Relaxed structures from a DFT study of Sn on B's site beside a vacancy of N in free-standing monolayer h-BN

They can include metastable forms and reference structures, such as a clean host or a free molecule. Learned potentials proposed many of the starting structures, and made any amorphous part.

A slab (B80N80Sn, charge -2), relaxed in rev-vdW-DF2:
161
Lattice="22.5838 0 0 -11.2919 19.5581 0 0 0 16" pbc="T T F"
B 7.497 0 6.946
B 10.027 0.001 6.926
B 12.557 0.001 6.927
B 15.086 0 6.947
N 10.025 1.449 6.943
N 12.559 1.449 6.943
B -2.523 17.391 6.949
B 0 17.391 6.939
N -2.525 18.839 6.927
N 0 18.839 6.92
N 2.525 18.839 6.928
N 4.938 1.446 7.03
N 7.488 1.448 6.963
N 15.096 1.448 6.964
N 17.646 1.446 7.031
B 6.205 2.161 7.011
B 8.753 2.166 6.971
B 11.292 2.167 6.961
B 13.831 2.166 6.971
B 16.379 2.161 7.011
N 8.764 3.615 7.015
N 11.292 3.616 7.005
N 13.82 3.615 7.014
B 10.027 4.335 7.035
B 12.557 4.335 7.035
N -2.514 14.497 7.036
N 0 14.499 7.021
N 2.514 14.497 7.037
B -3.775 15.219 7.037
B -1.259 15.221 7
B 1.259 15.221 7.001
B 3.775 15.219 7.039
N -3.777 16.666 6.984
N -1.259 16.669 6.953
N 1.259 16.669 6.954
N 3.777 16.666 6.986
B -5.044 17.389 7.009
B 2.523 17.391 6.951
B 5.044 17.389 7.011
N -5.047 18.836 6.964
N 5.047 18.836 6.965
B -6.323 19.555 7.017
B 6.323 19.555 7.018
B 3.628 2.148 7.108
B 18.956 2.148 7.108
N 3.711 3.608 7.133
N 6.236 3.612 7.054
N 16.347 3.612 7.053
N 18.873 3.608 7.133
B 4.969 4.325 7.112
B 7.498 4.331 7.058
B 15.086 4.331 7.057
B 17.615 4.325 7.11
N 7.512 5.784 7.106
N 10.032 5.784 7.091
N 12.552 5.784 7.091
N 15.072 5.784 7.105
B 6.253 6.505 7.15
B 8.771 6.506 7.123
B 11.292 6.507 7.121
B 13.813 6.506 7.122
B 16.331 6.505 7.148
N -3.767 12.323 7.129
N -1.256 12.329 7.11
N 1.256 12.329 7.111
N 3.767 12.323 7.131
B -5.025 13.045 7.14
B -2.514 13.05 7.091
B 2.514 13.05 7.093
B 5.025 13.045 7.142
B 0 13.052 7.081
N -5.026 14.491 7.099
N 5.026 14.491 7.101
B -6.287 15.217 7.148
B 6.287 15.217 7.149
N -6.29 16.661 7.102
N 6.29 16.661 7.104
N -7.557 18.831 7.123
N 7.557 18.831 7.124
N 2.346 1.435 7.179
N 20.238 1.435 7.179
B -0.975 2.167 7.204
B 0.975 2.167 7.203
B -2.461 4.332 7.247
B 2.461 4.332 7.248
N 4.996 5.784 7.161
N 17.587 5.784 7.159
B -3.744 6.513 7.213
B 3.744 6.513 7.215
N -3.757 7.971 7.213
N 3.757 7.971 7.215
N 6.265 7.96 7.18
N 8.778 7.957 7.176
N 11.292 7.956 7.179
N 13.806 7.957 7.174
N 16.319 7.96 7.177
B -5.012 8.69 7.192
B -2.509 8.705 7.226
B 0 8.712 7.249
B 2.509 8.705 7.227
B 5.012 8.69 7.195
B 7.522 8.684 7.192
B 10.035 8.683 7.206
B 12.549 8.683 7.205
B 15.062 8.684 7.19
N -5.018 10.142 7.186
N 5.018 10.142 7.189
N 7.527 10.135 7.22
N 15.057 10.135 7.217
N -2.51 10.156 7.187
N 0 10.161 7.196
N 2.51 10.156 7.189
B -6.274 10.865 7.199
B -3.766 10.874 7.168
B -1.256 10.88 7.165
B 1.256 10.88 7.166
B 3.766 10.874 7.17
B 6.274 10.865 7.202
N -6.276 12.314 7.192
N 6.276 12.314 7.195
B 7.533 13.041 7.249
B 15.051 13.041 7.248
N -7.534 14.485 7.245
N 7.534 14.485 7.246
B -7.555 17.388 7.207
B 7.555 17.388 7.209
N -1.209 3.634 7.31
N 1.209 3.634 7.31
B 0 4.396 7.333
N -2.492 5.799 7.263
N 0 5.842 7.329
N 2.492 5.799 7.265
B -1.253 6.542 7.292
B 1.253 6.542 7.293
N -1.255 7.994 7.266
N 1.255 7.994 7.266
N 10.037 10.131 7.264
N 12.547 10.131 7.263
B 8.783 10.862 7.263
B 11.292 10.861 7.303
B 13.801 10.862 7.262
N 8.785 12.31 7.304
N 13.799 12.31 7.302
N 11.292 12.306 7.377
B 10.04 13.043 7.386
B 12.544 13.043 7.386
B 8.79 15.217 7.371
B 13.794 15.217 7.37
N -8.789 16.653 7.393
N 8.789 16.653 7.394
B -8.825 19.543 7.385
B 8.825 19.543 7.386
N 10.04 14.485 7.47
N 12.544 14.485 7.469
B 11.292 15.232 7.58
B -10.019 17.407 7.712
B 10.019 17.407 7.712
N 11.292 16.663 7.771
N -9.914 18.809 7.901
N 9.915 18.809 7.901
Sn 0 0.394 9.08
